Relaxed surfaces of Bi3RuO7 (C2221)

Miller indices refer to the conventional cell with roughly a = 7.9 Å, b = 10.8 Å, c = 7.6 Å. A slab's termination, or an adsorbate's site, needn't be the most stable one. Unless it was free, the lattice is the bulk crystal's, which may come from another functional.

A (011) slab with O added as an adsorbate (24 Bi, 57 O and 8 Ru atoms, net moment 1.6 μB), relaxed in RPBE with the first 64 atoms held:
89
Lattice="7.9797 0 0 0 13.3332 0 0 0 26.3754" pbc="T T F"
O 0.565 2.067 5.862
O 3.979 10.653 6.173
O 2.667 8.174 6.262
O 5.51 8.173 6.332
O 0.027 11.173 6.901
O 6.239 1.203 6.976
O 3.97 4.624 7.025
Ru 3.994 9.048 7.09
Bi 5.944 12.322 7.247
Bi 2.171 11.926 7.254
Bi 4.334 2.377 7.363
Ru 7.825 2.411 7.379
Bi 2.062 5.735 7.44
Bi 7.561 9.093 7.37
Bi 5.662 5.971 7.555
O 6.362 3.593 7.683
O 1.336 3.693 7.956
O 7.97 6.604 8.148
O 3.977 13.184 8.071
O 5.641 9.973 8.226
O 2.586 10.082 8.311
O 3.999 7.361 8.457
O 0 1.666 9.102
O 6.656 12.49 9.357
O 1.571 12.562 9.449
O 3.99 2.465 9.657
O 0 9.179 9.689
O 5.313 5.526 9.786
O 2.418 5.638 9.82
Bi 1.893 3.439 10.253
Bi 3.589 0.17 10.377
Ru 7.962 0.17 10.377
Bi 6.087 3.365 10.36
Bi 0.401 6.836 10.377
Ru 4.007 6.836 10.377
Bi 6.087 10.308 10.393
Bi 1.893 10.234 10.5
O 2.418 8.035 10.933
O 5.313 8.147 10.968
O 0 4.494 11.064
O 3.99 11.208 11.097
O 1.571 1.111 11.304
O 6.656 1.183 11.397
O 0 12.007 11.651
O 3.99 6.167 12.224
O 2.666 3.658 12.479
O 5.561 3.73 12.571
O 3.99 0.347 12.812
O 0 6.966 12.779
O 1.324 10.027 12.908
O 6.408 10.139 12.942
Bi 5.882 7.94 13.375
Bi 2.097 1.476 13.515
Ru 3.973 4.671 13.499
Bi 7.579 4.671 13.499
Bi 2.097 7.866 13.482
Ru 0.017 11.337 13.499
Bi 4.39 11.337 13.499
Bi 5.882 1.401 13.622
O 6.408 12.536 14.055
O 1.324 12.648 14.09
O 0 2.376 14.219
O 3.99 8.995 14.186
O 5.561 5.612 14.426
O 2.592 5.659 14.503
O 4.013 3.156 14.711
O 7.977 10.842 15.426
O 6.602 8.089 15.552
O 1.658 8.194 15.652
O 3.968 11.518 15.736
O 0.01 4.913 15.827
O 5.221 1.078 15.93
O 2.345 1.268 16.011
Bi 1.699 12.273 16.31
Bi 6.114 12.347 16.445
Ru 3.917 2.42 16.515
Bi 0.425 2.477 16.505
Bi 3.568 9.101 16.507
Bi 1.996 5.847 16.637
Bi 6.175 6.244 16.629
Ru 0.018 9.132 16.778
O 7.926 0.231 16.859
O 4.025 6.978 16.935
O 2.408 3.631 16.999
O 1.533 10.01 17.523
O 5.269 3.34 17.638
O 6.657 10.02 17.598
O 7.978 7.533 17.708
O 4.536 2.363 18.379

A (011) slab with O added as an adsorbate (24 Bi, 57 O and 8 Ru atoms, net moment 0.2 μB), relaxed in RPBE with the first 64 atoms held:
89
Lattice="7.9797 0 0 0 13.3332 0 0 0 26.3754" pbc="T T F"
O 0.565 2.067 5.862
O 3.979 10.653 6.173
O 2.667 8.174 6.262
O 5.51 8.173 6.332
O 0.027 11.173 6.901
O 6.239 1.203 6.976
O 3.97 4.624 7.025
Ru 3.994 9.048 7.09
Bi 5.944 12.322 7.247
Bi 2.171 11.926 7.254
Bi 4.334 2.377 7.363
Ru 7.825 2.411 7.379
Bi 2.062 5.735 7.44
Bi 7.561 9.093 7.37
Bi 5.662 5.971 7.555
O 6.362 3.593 7.683
O 1.336 3.693 7.956
O 7.97 6.604 8.148
O 3.977 13.184 8.071
O 5.641 9.973 8.226
O 2.586 10.082 8.311
O 3.999 7.361 8.457
O 0 1.666 9.102
O 6.656 12.49 9.357
O 1.571 12.562 9.449
O 3.99 2.465 9.657
O 0 9.179 9.689
O 5.313 5.526 9.786
O 2.418 5.638 9.82
Bi 1.893 3.439 10.253
Bi 3.589 0.17 10.377
Ru 7.962 0.17 10.377
Bi 6.087 3.365 10.36
Bi 0.401 6.836 10.377
Ru 4.007 6.836 10.377
Bi 6.087 10.308 10.393
Bi 1.893 10.234 10.5
O 2.418 8.035 10.933
O 5.313 8.147 10.968
O 0 4.494 11.064
O 3.99 11.208 11.097
O 1.571 1.111 11.304
O 6.656 1.183 11.397
O 0 12.007 11.651
O 3.99 6.167 12.224
O 2.666 3.658 12.479
O 5.561 3.73 12.571
O 3.99 0.347 12.812
O 0 6.966 12.779
O 1.324 10.027 12.908
O 6.408 10.139 12.942
Bi 5.882 7.94 13.375
Bi 2.097 1.476 13.515
Ru 3.973 4.671 13.499
Bi 7.579 4.671 13.499
Bi 2.097 7.866 13.482
Ru 0.017 11.337 13.499
Bi 4.39 11.337 13.499
Bi 5.882 1.401 13.622
O 6.408 12.536 14.055
O 1.324 12.648 14.09
O 0 2.376 14.219
O 3.99 8.995 14.186
O 5.561 5.612 14.426
O 2.552 5.653 14.474
O 4.083 3.094 14.734
O 0.006 10.794 15.435
O 1.562 8.141 15.622
O 6.562 8.113 15.591
O 7.906 4.916 15.834
O 4.031 11.482 15.763
O 5.33 1.125 15.924
O 2.385 1.227 16.23
Bi 1.656 12.2 16.313
Bi 6.044 12.475 16.448
Ru 3.835 2.422 16.476
Bi 0.338 2.498 16.504
Bi 3.662 9.101 16.539
Bi 1.927 5.857 16.598
Bi 6.125 6.254 16.652
Ru 0.107 9.028 16.704
O 7.968 0.203 16.833
O 2.258 3.637 16.818
O 3.961 6.942 16.864
O 1.524 9.951 17.538
O 0 7.476 17.709
O 6.696 9.943 17.756
O 4.603 2.845 17.951
O 5.564 9.245 18.085

A (011) slab with CO added as an adsorbate (24 Bi, 1 C, 57 O and 8 Ru atoms), relaxed in RPBE with the first 64 atoms held:
90
Lattice="7.9797 0 0 0 13.3332 0 0 0 26.3754" pbc="T T F"
O 0.565 2.067 5.862
O 3.979 10.653 6.173
O 2.667 8.174 6.262
O 5.51 8.173 6.332
O 0.027 11.173 6.901
O 6.239 1.203 6.976
O 3.97 4.624 7.025
Ru 3.994 9.048 7.09
Bi 5.944 12.322 7.247
Bi 2.171 11.926 7.254
Bi 4.334 2.377 7.363
Ru 7.825 2.411 7.379
Bi 2.062 5.735 7.44
Bi 7.561 9.093 7.37
Bi 5.662 5.971 7.555
O 6.362 3.593 7.683
O 1.336 3.693 7.956
O 7.97 6.604 8.148
O 3.977 13.184 8.071
O 5.641 9.973 8.226
O 2.586 10.082 8.311
O 3.999 7.361 8.457
O 0 1.666 9.102
O 6.656 12.49 9.357
O 1.571 12.562 9.449
O 3.99 2.465 9.657
O 0 9.179 9.689
O 5.313 5.526 9.786
O 2.418 5.638 9.82
Bi 1.893 3.439 10.253
Bi 3.589 0.17 10.377
Ru 7.962 0.17 10.377
Bi 6.087 3.365 10.36
Bi 0.401 6.836 10.377
Ru 4.007 6.836 10.377
Bi 6.087 10.308 10.393
Bi 1.893 10.234 10.5
O 2.418 8.035 10.933
O 5.313 8.147 10.968
O 0 4.494 11.064
O 3.99 11.208 11.097
O 1.571 1.111 11.304
O 6.656 1.183 11.397
O 0 12.007 11.651
O 3.99 6.167 12.224
O 2.666 3.658 12.479
O 5.561 3.73 12.571
O 3.99 0.347 12.812
O 0 6.966 12.779
O 1.324 10.027 12.908
O 6.408 10.139 12.942
Bi 5.882 7.94 13.375
Bi 2.097 1.476 13.515
Ru 3.973 4.671 13.499
Bi 7.579 4.671 13.499
Bi 2.097 7.866 13.482
Ru 0.017 11.337 13.499
Bi 4.39 11.337 13.499
Bi 5.882 1.401 13.622
O 6.408 12.536 14.055
O 1.324 12.648 14.09
O 0 2.376 14.219
O 3.99 8.995 14.186
O 5.561 5.612 14.426
O 2.578 5.665 14.493
O 4.081 3.089 14.73
O 0.009 10.803 15.416
O 6.573 8.091 15.567
O 1.646 8.207 15.647
O 3.971 11.548 15.729
O 7.937 4.966 15.819
O 5.325 1.114 15.929
O 2.39 1.223 16.239
Bi 1.679 12.195 16.323
Bi 6.063 12.413 16.437
Ru 3.852 2.409 16.475
Bi 0.348 2.462 16.506
Bi 3.57 9.078 16.503
Bi 1.947 5.847 16.612
Bi 6.157 6.244 16.624
O 2.264 3.632 16.807
Ru 0.004 9.126 16.784
O 7.96 0.208 16.853
O 4 6.98 16.942
O 1.521 10 17.548
O 6.659 9.999 17.622
O 7.97 7.522 17.701
O 4.595 2.857 17.955
C 4.697 12.788 19.897
O 4.685 12.937 21.025

A (121) slab (36 Bi, 84 O and 12 Ru atoms, net moment 1.8 μB), relaxed in r2SCAN+rVV10 with the first 44 atoms held:
132
Lattice="10.7657 0 0 -0.3613 15.1668 0 0 0 25.0215" pbc="T T F"
O 9.646 3.167 11.022
O 1.332 4.182 11.138
O 9.62 0.283 11.29
O 8.91 7.626 11.384
Bi 2.554 9.549 11.407
O 0.933 11.312 11.444
Bi 2.648 13.169 11.369
Bi 8.298 5.407 11.547
O 1.481 7.411 11.477
O 1.301 14.988 11.47
Ru 8.34 1.813 11.559
Ru 8.17 9.388 11.567
O 7.232 11.169 11.586
O 4.082 11.374 11.649
Bi 7.947 13.316 11.64
Bi 3.191 1.652 11.718
O 4.263 3.797 11.655
Bi 2.999 5.677 11.695
O 4.819 7.317 11.692
O 4.108 14.805 11.931
O 7.194 3.276 12.037
O 7.045 0.451 12.104
O 6.864 8.842 12.917
O 9.316 9.857 13.034
O 6.838 5.958 13.186
Bi 0.133 0.057 13.303
O 9.278 1.821 13.34
Bi 0.228 3.677 13.265
O 6.128 13.302 13.28
O 9.646 5.496 13.366
Bi 5.517 11.082 13.442
O 9.465 13.086 13.372
O 4.811 1.678 13.482
O 1.662 1.882 13.545
Bi 5.527 3.824 13.536
Ru 5.558 7.488 13.455
Ru 5.389 15.063 13.463
Bi 0.409 7.327 13.614
O 1.481 9.472 13.551
Bi 0.218 11.352 13.591
O 2.037 12.992 13.588
O 1.688 5.313 13.826
O 4.412 8.952 13.933
O 4.263 6.126 14
O 2.881 12.094 6.715
O 6.476 8.286 7.345
O 3.901 7.07 7.358
O 6.516 0.012 7.633
Bi 8.169 1.807 7.613
O 6.795 3.452 7.555
O 3.936 4.172 7.58
Bi 7.557 13.483 7.631
O 1.758 14.846 7.576
Bi 2.575 9.019 7.691
Bi 2.513 2.27 7.844
Bi 8.116 9.469 7.808
Bi 8.555 5.404 7.86
O 10.156 11.348 7.93
Ru 2.533 13.273 7.89
Ru 2.824 5.687 8.013
O 6.85 11.323 7.954
O 9.161 7.517 8.139
O 1.542 7.167 8.249
O 9.623 3.369 8.264
O 1.489 4.271 8.341
O 8.894 15.032 8.317
Bi 5.531 7.57 9.081
O 4.03 1.806 9.218
Bi 5.501 3.793 9.181
O 4.02 9.3 9.178
O 3.832 13.521 9.175
O 7.043 5.608 9.325
O 1.305 9.783 9.336
O 1.363 12.737 9.26
O 1.026 1.967 9.427
O 3.729 5.742 9.6
Ru -0.026 11.326 9.618
O 6.699 13.399 9.634
Bi -0.146 14.857 9.613
Bi 5.79 0.1 9.662
O 7.475 1.729 9.717
Ru 0.146 3.717 9.683
O 10.001 5.484 9.663
Bi 5.715 11.149 9.749
Bi -0.164 7.711 9.751
O 6.968 9.2 9.891
O 9.438 9.941 10.126
O 9.636 12.825 10.197
O 3.565 3.728 14.82
O 4.064 14.569 14.868
O 6.83 0.272 15.038
O 4.077 11.616 15.118
Bi 3.215 1.609 15.332
Ru 3.046 5.462 15.304
O 6.474 7.518 15.339
Bi 8.018 5.775 15.421
Bi 2.947 9.396 15.446
O 6.802 11.043 15.424
Ru 2.786 13.204 15.398
O 10.244 3.63 15.479
Bi 8.102 9.328 15.456
O 6.829 3.846 15.629
O 2.202 7.273 15.628
Bi 8.185 13.105 15.58
O 9.883 0.103 15.652
Bi 8.426 1.819 15.787
O 1.537 14.652 15.809
O 10.124 7.104 15.88
O 9.54 11.134 15.856
O 1.417 11.813 15.953
O 1.685 4.961 16.592
O 4.813 2.133 16.717
O 4.379 5.561 16.7
O 4.559 9.248 16.833
Bi 5.793 0.048 17.037
O 1.641 2.19 16.976
O 6.571 13.266 17.035
Ru 0.336 3.482 17.057
Bi 5.224 11.543 17.089
O 3.558 13.103 17.11
Ru 0.073 11.587 17.173
Bi 0.414 0.051 17.305
Bi 0.762 6.753 17.325
O 9.77 13.142 17.276
Bi 5.705 4.02 17.431
O 7.203 5.837 17.409
O 7.513 9.044 17.438
O 9.931 2.1 17.521
O 7.468 1.122 17.552
Bi 5.926 7.673 17.557
O 10.608 4.736 18.201
O 0.3 10.69 18.568

A (131) slab (48 Bi, 112 O and 16 Ru atoms), relaxed in r2SCAN+rVV10 with the first 66 atoms held:
176
Lattice="10.7657 0 0 4.8409 19.3583 0 0 0 26.2079" pbc="T T F"
O 6.135 7.1 11.058
O 8.556 16.779 11.058
O 12.434 6.932 11.169
O 14.854 16.611 11.169
O 9.285 7.12 11.271
Bi 7.85 8.935 11.348
O 11.705 16.799 11.271
Bi 10.271 18.615 11.348
Bi 2.383 9.026 11.643
Bi 4.804 18.706 11.643
O 1.275 1.508 11.717
O 3.695 11.187 11.717
O 4.082 1.02 11.804
O 6.503 10.699 11.804
O 1.301 4.389 12.019
O 3.721 14.068 12.019
O 6.89 0.75 12.219
O 9.31 10.43 12.219
Ru 10.76 2.956 12.281
O 3.752 5.362 12.332
Ru 13.18 12.635 12.281
O 6.173 15.041 12.332
Bi 5.611 2.767 12.405
Bi 8.031 12.447 12.405
O 9.465 1.513 12.548
O 11.886 11.193 12.548
O 6.683 4.882 12.764
O 9.104 14.562 12.764
O 9.614 4.297 13.037
Bi 10.719 6.483 12.973
O 12.035 13.977 13.037
Bi 13.139 16.162 12.973
Bi 5.42 6.718 13.171
O 11.33 8.691 13.248
Bi 7.84 16.398 13.171
O 13.75 18.37 13.248
O 3.902 8.462 13.296
O 6.322 18.141 13.296
O 7.239 8.328 13.489
O 9.659 18.007 13.489
Bi 2.554 0.892 13.647
Bi 4.974 10.572 13.647
Ru 8.17 0.704 13.772
Ru 10.591 10.383 13.772
O 0.933 2.615 14.029
O 3.353 12.294 14.029
O 7.232 2.447 14.14
O 9.652 12.126 14.14
O 4.082 2.635 14.242
O 6.503 12.314 14.242
Bi 2.648 4.45 14.319
Bi 5.068 14.129 14.319
Bi 7.947 4.541 14.613
Bi 10.367 14.22 14.613
O 9.259 6.702 14.688
O 11.679 16.381 14.688
O 12.066 6.214 14.774
O 14.487 15.893 14.774
O 9.285 9.583 14.99
O 11.705 19.262 14.99
O 4.108 5.944 15.19
O 6.529 15.623 15.19
O 9.316 0.876 15.302
Ru 7.978 8.15 15.251
O 11.736 10.556 15.302
Ru 10.399 17.829 15.251
O 8.176 9.116 6.416
O 10.597 18.795 6.417
Bi 2.846 6.276 7.453
Bi 5.267 15.955 7.453
O 12.119 7.643 7.572
O 14.539 17.323 7.573
Bi 10.358 0.367 7.744
O 4.288 7.798 7.651
Bi 12.779 10.047 7.744
O 6.709 17.477 7.651
Ru 5.352 0.031 7.939
Ru 7.772 9.71 7.939
O 4.61 1.658 8.04
O 7.031 11.337 8.041
O 8.941 2.04 8.089
O 11.362 11.719 8.089
Bi 10.514 3.763 8.414
Bi 12.935 13.442 8.414
O 0.976 1.762 8.571
O 3.397 11.441 8.571
Bi 5.058 3.99 8.734
Bi 7.478 13.669 8.734
O 6.328 5.889 8.827
O 8.748 15.568 8.827
O 9.343 5.556 8.884
O 11.764 15.235 8.884
O 6.536 8.901 9.092
O 8.956 18.581 9.092
O 1.372 5.252 9.169
O 9.089 9.649 9.204
O 3.792 14.931 9.169
O 11.509 19.328 9.204
Ru 5.214 7.467 9.325
Ru 7.634 17.146 9.325
Bi 10.794 7.154 9.392
Bi 13.214 16.833 9.392
O 3.808 6.052 9.482
O 6.229 15.731 9.482
O 12.009 9.567 9.644
O 14.43 19.246 9.644
Bi 2.626 1.257 9.97
Bi 5.047 10.936 9.97
Bi 8.267 1.634 10.13
O 6.482 3.28 10.061
Bi 10.687 11.313 10.13
O 8.903 12.959 10.061
O 3.498 3.578 10.227
O 4.122 8.883 10.18
O 5.918 13.257 10.227
O 6.542 18.562 10.18
O 9.947 3.195 10.437
O 12.367 12.874 10.437
Bi 7.747 5.441 10.543
Bi 10.168 15.12 10.543
Ru 2.585 5.216 10.827
Ru 5.006 14.895 10.827
O 6.678 6.695 15.398
O 9.099 16.374 15.398
Bi 2.727 7.697 15.55
Bi 5.148 17.376 15.55
O 6.762 9.564 15.912
O 9.183 19.243 15.912
O 1.666 0.544 15.956
Bi 5.691 1.973 15.975
O 6.109 4.187 16.028
O 4.087 10.223 15.956
Bi 8.112 11.652 15.975
O 8.529 13.866 16.029
O 2.068 3.844 16.446
O 4.488 13.524 16.446
Bi 10.986 2.093 16.507
Bi 13.407 11.772 16.507
O 9.072 4.292 16.685
Ru 5.517 5.856 16.678
O 11.493 13.971 16.685
Ru 7.937 15.535 16.678
Bi 10.183 6.222 17.046
O 8.662 7.836 16.989
Bi 12.603 15.901 17.046
O 11.082 17.515 16.989
Bi 8.362 0.072 17.134
Bi 10.783 9.751 17.134
O 4.577 7.564 17.292
O 6.998 17.243 17.292
O 7.341 1.842 17.428
O 9.762 11.521 17.428
Bi 2.958 0.066 17.537
O 1.848 7.002 17.514
Bi 5.379 9.745 17.537
O 4.269 16.682 17.514
O 4.196 2.243 17.768
O 6.617 11.923 17.768
O 10.141 0.739 17.922
O 4.213 5.055 17.87
O 12.562 10.418 17.922
O 6.633 14.734 17.87
Ru 2.876 3.487 18.02
Ru 5.296 13.166 18.02
O 6.752 5.871 18.062
O 9.173 15.55 18.062
O 1.687 2.053 18.239
O 4.107 11.732 18.239
Bi 8.046 4.247 18.557
Bi 10.467 13.927 18.557
Bi 3.262 6.62 18.931
Bi 5.682 16.299 18.931
O 9.562 5.601 18.971
O 11.983 15.28 18.971
O 2.361 4.505 19.375
O 4.781 14.184 19.375

A (001) slab (24 Bi, 56 O and 8 Ru atoms), relaxed in r2SCAN+rVV10 with the first 40 atoms held:
88
Lattice="7.7392 0 0 0 10.6893 0 0 0 27.909" pbc="T T F"
O 0 1.467 11.032
O 3.87 3.887 11.032
O 0 4.771 11.032
O 3.87 6.811 11.032
O 0 9.232 11.032
O 3.87 10.116 11.032
Bi 1.816 2.82 11.092
Bi 5.686 8.165 11.092
O 5.188 1.371 12.611
O 1.319 6.716 12.611
O 2.334 1.269 12.657
O 6.204 6.614 12.657
Bi 0.317 0 12.903
Ru 3.878 0 12.903
Ru 0.008 5.345 12.903
Bi 4.187 5.345 12.903
O 6.204 4.076 13.149
O 2.334 9.42 13.149
O 1.319 3.974 13.195
O 5.188 9.318 13.195
Bi 5.686 2.524 14.714
Bi 1.816 7.869 14.714
O 3.87 0.573 14.774
O 0 1.458 14.774
Bi 2.054 2.524 14.834
O 3.87 3.878 14.774
O 0 5.918 14.774
O 3.87 6.802 14.774
Bi 5.923 7.869 14.834
O 0 9.223 14.774
O 6.42 3.974 16.353
O 1.535 4.076 16.399
O 2.551 9.318 16.353
O 5.405 9.42 16.399
Ru 3.862 0 16.645
Bi 7.422 0 16.645
Bi 3.552 5.345 16.645
Ru 7.731 5.345 16.645
O 5.405 1.269 16.891
O 1.535 6.614 16.891
O 3.853 0.631 7.313
O 7.722 5.976 7.312
Bi 2.087 2.321 7.437
Bi 5.693 2.454 7.378
Bi 5.957 7.666 7.437
Bi 1.824 7.798 7.378
O 7.737 1.543 7.636
O 3.867 6.887 7.636
O 3.874 3.599 7.674
O 0.005 8.944 7.674
O 6.354 3.991 8.827
O 1.474 4.06 8.822
O 2.484 9.335 8.827
O 5.344 9.405 8.822
Bi 3.619 5.27 9.112
Ru 7.737 5.318 9.063
Bi 7.488 10.615 9.112
Ru 3.868 10.663 9.063
O 2.437 1.363 9.35
O 5.359 1.35 9.273
O 1.49 6.695 9.273
O 6.307 6.707 9.35
Bi 5.939 2.818 10.996
Bi 2.069 8.162 10.996
O 2.591 1.376 16.989
O 6.46 6.721 16.989
O 7.71 4.642 18.468
O 3.84 9.986 18.468
Bi 5.853 2.757 18.66
Bi 1.983 8.102 18.66
O 0.003 1.485 18.784
Bi 1.829 2.844 18.78
O 3.878 4.087 18.768
O 3.872 6.83 18.784
Bi 5.698 8.189 18.78
O 0.009 9.432 18.768
O 5.031 1.352 20.09
O 1.162 6.697 20.09
O 2.29 1.26 20.195
Ru 7.688 5.287 20.191
O 6.16 6.604 20.195
Ru 3.819 10.632 20.191
Bi 0.436 0.061 20.431
Bi 4.306 5.406 20.431
O 6.132 4.106 20.542
O 2.262 9.45 20.542
O 1.226 4.04 20.647
O 5.095 9.385 20.647

A (111) slab (36 Bi, 84 O and 12 Ru atoms, net moment 1.7 μB), relaxed in r2SCAN+rVV10 with the first 52 atoms held:
132
Lattice="10.7657 0 0 5.2022 11.9668 0 0 0 28.8766" pbc="T T F"
Ru 2.968 1.144 11.494
Ru 10.952 7.127 11.494
O 11.691 5.398 11.88
O 8.91 11.382 11.88
O 4.263 5.223 12.036
O 12.247 11.206 12.036
O 7.6 5.202 12.269
O 15.584 11.186 12.269
O 4.114 2.053 12.737
Bi 11.08 3.345 12.737
O 12.098 8.037 12.737
Bi 8.298 9.328 12.737
Bi 5.781 3.648 12.792
Bi 13.765 9.631 12.792
O 1.662 1.054 12.949
O 9.646 7.037 12.949
O 7.045 1.852 13.35
O 4.263 7.835 13.35
O 9.976 1.479 13.877
Ru 8.34 5.923 13.887
O 7.194 7.463 13.877
Ru 5.558 11.906 13.887
O 9.62 4.386 14.117
Bi 3.191 5.821 14.089
O 6.838 10.37 14.117
Bi 11.174 11.805 14.089
O 12.428 4.006 14.434
O 9.646 9.989 14.434
O 7.045 4.804 14.836
O 15.029 10.787 14.836
Bi 3.009 2.249 14.915
O 4.469 3.978 14.929
Bi 10.993 8.232 14.915
O 12.453 9.961 14.929
Bi 8.308 2.474 15.125
Bi 5.527 8.457 15.125
O 1.294 0.511 15.574
O 9.278 6.495 15.574
O 4.444 0.634 15.749
O 12.428 6.618 15.749
O 7.593 0.421 15.754
O 4.811 6.404 15.754
Bi 10.899 4.81 16.098
Bi 8.117 10.794 16.098
Ru 5.75 4.709 16.3
Ru 13.734 10.692 16.3
O 6.489 2.98 16.685
O 14.473 8.963 16.685
O 9.827 2.804 16.841
O 7.045 8.788 16.841
O 2.398 2.784 17.075
O 10.382 8.767 17.075
O 1.402 1.74 7.461
O 4.905 1.765 7.518
O 12.988 7.576 7.621
Bi 5.347 5.37 7.992
Bi 13.315 11.543 7.957
Bi 2.851 0.366 8.101
O 6.665 10.477 8.114
Bi 10.844 6.11 8.238
O 6.74 3.628 8.313
O 9.631 4.312 8.253
O 14.763 9.59 8.32
O 12.236 4.587 8.576
Bi 7.828 8.775 8.625
O 9.353 10.152 8.682
Bi 11.106 2.668 8.986
Ru 5.578 2.324 9.074
Ru 13.608 8.366 9.057
O 9.578 0.405 9.166
O 6.876 0.838 9.238
O 4.393 3.963 9.242
O 12.462 9.983 9.158
O 4.101 6.802 9.319
O 6.637 6.267 9.364
O 4.201 1.23 10.004
Bi 8.213 4.623 10.022
O 12.181 7.228 10.005
Bi 5.385 10.767 9.955
O 1.763 0.379 10.087
O 9.758 6.35 10.107
Bi 10.629 10.781 10.344
Bi 2.714 4.934 10.401
O 6.925 8.982 10.544
O 14.441 8.777 10.836
O 6.518 2.814 10.872
O 2.08 2.889 10.977
O 9.458 3.077 11.167
Bi 5.396 7.198 11.169
O 10.098 8.881 11.185
Bi 8.103 1.287 11.334
Bi 5.824 0.995 17.511
Bi 3.087 6.909 17.546
Bi 8.554 7.256 17.548
Bi 0.577 1.233 17.556
O 6.899 5.586 17.629
O 14.829 11.597 17.657
O 4.479 4.648 17.793
O 12.468 10.582 17.818
O 7.03 11.384 18.16
O 10.029 5.609 18.328
O 4.156 1.659 18.648
O 9.953 10.998 18.62
Ru 3.199 3.384 18.711
Ru 11.113 9.473 18.703
O 12.861 5.078 18.819
Bi 5.844 9.566 18.829
Bi 8.537 3.51 18.995
O 12.295 7.85 18.964
O 4.211 7.656 19.434
O 7.159 7.654 19.539
O 6.981 1.939 19.57
Bi 5.732 5.645 19.577
Bi 13.577 11.715 19.562
O 9.96 1.598 19.749
O 1.936 2.267 19.779
O 9.814 8.414 19.78
Bi 11.273 5.862 19.944
Bi 3.407 0.082 20.007
O 4.353 3.793 20.3
O 12.098 10.053 20.311
O 7.324 4.554 20.43
O 14.862 10.219 20.427
O 10.261 3.937 20.501
O 7.277 9.899 20.561
Ru 8.31 8.386 20.846
Bi 13.612 8.543 20.78
Ru 11.233 2.369 20.907
O 4.941 0.725 21.316
Bi 5.853 2.56 21.275
O 8.283 7.752 22.39
O 11.373 1.967 22.519

A (111) slab (36 Bi, 84 O and 12 Ru atoms, net moment 0.3 μB), relaxed in r2SCAN+rVV10 with the first 52 atoms held:
132
Lattice="10.7657 0 0 5.2022 11.9668 0 0 0 28.8766" pbc="T T F"
Ru 2.968 1.144 11.494
Ru 10.952 7.127 11.494
O 11.691 5.398 11.88
O 8.91 11.382 11.88
O 4.263 5.223 12.036
O 12.247 11.206 12.036
O 7.6 5.202 12.269
O 15.584 11.186 12.269
O 4.114 2.053 12.737
Bi 11.08 3.345 12.737
O 12.098 8.037 12.737
Bi 8.298 9.328 12.737
Bi 5.781 3.648 12.792
Bi 13.765 9.631 12.792
O 1.662 1.054 12.949
O 9.646 7.037 12.949
O 7.045 1.852 13.35
O 4.263 7.835 13.35
O 9.976 1.479 13.877
Ru 8.34 5.923 13.887
O 7.194 7.463 13.877
Ru 5.558 11.906 13.887
O 9.62 4.386 14.117
Bi 3.191 5.821 14.089
O 6.838 10.37 14.117
Bi 11.174 11.805 14.089
O 12.428 4.006 14.434
O 9.646 9.989 14.434
O 7.045 4.804 14.836
O 15.029 10.787 14.836
Bi 3.009 2.249 14.915
O 4.469 3.978 14.929
Bi 10.993 8.232 14.915
O 12.453 9.961 14.929
Bi 8.308 2.474 15.125
Bi 5.527 8.457 15.125
O 1.294 0.511 15.574
O 9.278 6.495 15.574
O 4.444 0.634 15.749
O 12.428 6.618 15.749
O 7.593 0.421 15.754
O 4.811 6.404 15.754
Bi 10.899 4.81 16.098
Bi 8.117 10.794 16.098
Ru 5.75 4.709 16.3
Ru 13.734 10.692 16.3
O 6.489 2.98 16.685
O 14.473 8.963 16.685
O 9.827 2.804 16.841
O 7.045 8.788 16.841
O 2.398 2.784 17.075
O 10.382 8.767 17.075
O 1.33 1.673 7.446
O 4.929 1.738 7.542
O 12.926 7.643 7.565
Bi 5.334 5.417 8.009
Bi 13.336 11.454 7.956
Bi 2.806 0.333 8.122
O 6.685 10.465 8.102
Bi 10.884 6.132 8.232
O 6.749 3.601 8.343
O 9.618 4.321 8.275
O 14.741 9.618 8.303
O 12.232 4.565 8.555
Bi 7.857 8.773 8.652
O 9.344 10.198 8.691
Bi 11.084 2.662 8.974
Ru 5.596 2.322 9.065
Ru 13.58 8.337 9.072
O 9.529 0.393 9.21
O 6.867 0.822 9.245
O 4.41 3.959 9.222
O 12.417 9.966 9.189
O 4.097 6.805 9.312
O 6.663 6.262 9.356
O 4.229 1.25 10.019
Bi 8.233 4.639 10.024
O 12.17 7.205 9.987
Bi 5.348 10.738 9.957
O 1.781 0.391 10.088
O 9.745 6.342 10.109
Bi 10.638 10.798 10.345
Bi 2.715 4.905 10.401
O 6.944 8.963 10.56
O 6.486 2.794 10.859
O 14.523 8.83 10.859
O 2.073 2.884 10.992
O 9.438 3.097 11.153
Bi 5.38 7.227 11.203
O 10.101 8.88 11.165
Bi 8.101 1.267 11.302
Bi 5.822 0.984 17.511
Bi 3.09 6.916 17.542
Bi 8.556 7.255 17.549
Bi 0.571 1.231 17.556
O 6.895 5.587 17.632
O 14.832 11.597 17.659
O 4.484 4.633 17.798
O 12.465 10.598 17.818
O 7.032 11.388 18.159
O 10.035 5.607 18.321
O 9.952 11.009 18.62
O 4.157 1.672 18.652
Ru 3.203 3.388 18.708
Ru 11.112 9.466 18.705
O 12.863 5.067 18.818
Bi 5.854 9.566 18.833
Bi 8.533 3.508 18.994
O 12.305 7.838 18.958
O 4.218 7.655 19.423
O 7.158 7.655 19.549
O 6.984 1.935 19.57
Bi 5.738 5.648 19.582
Bi 13.575 11.707 19.563
O 9.964 1.603 19.743
O 1.927 2.291 19.775
O 9.827 8.381 19.778
Bi 11.274 5.869 19.94
Bi 3.405 0.076 20.003
O 4.35 3.795 20.304
O 12.102 10.04 20.309
O 7.325 4.552 20.434
O 14.866 10.212 20.426
O 10.249 3.941 20.503
O 7.309 9.908 20.55
Ru 8.324 8.382 20.849
Bi 13.619 8.535 20.775
Ru 11.228 2.378 20.904
O 4.947 0.711 21.312
Bi 5.848 2.551 21.271
O 8.303 7.764 22.4
O 11.358 1.97 22.515
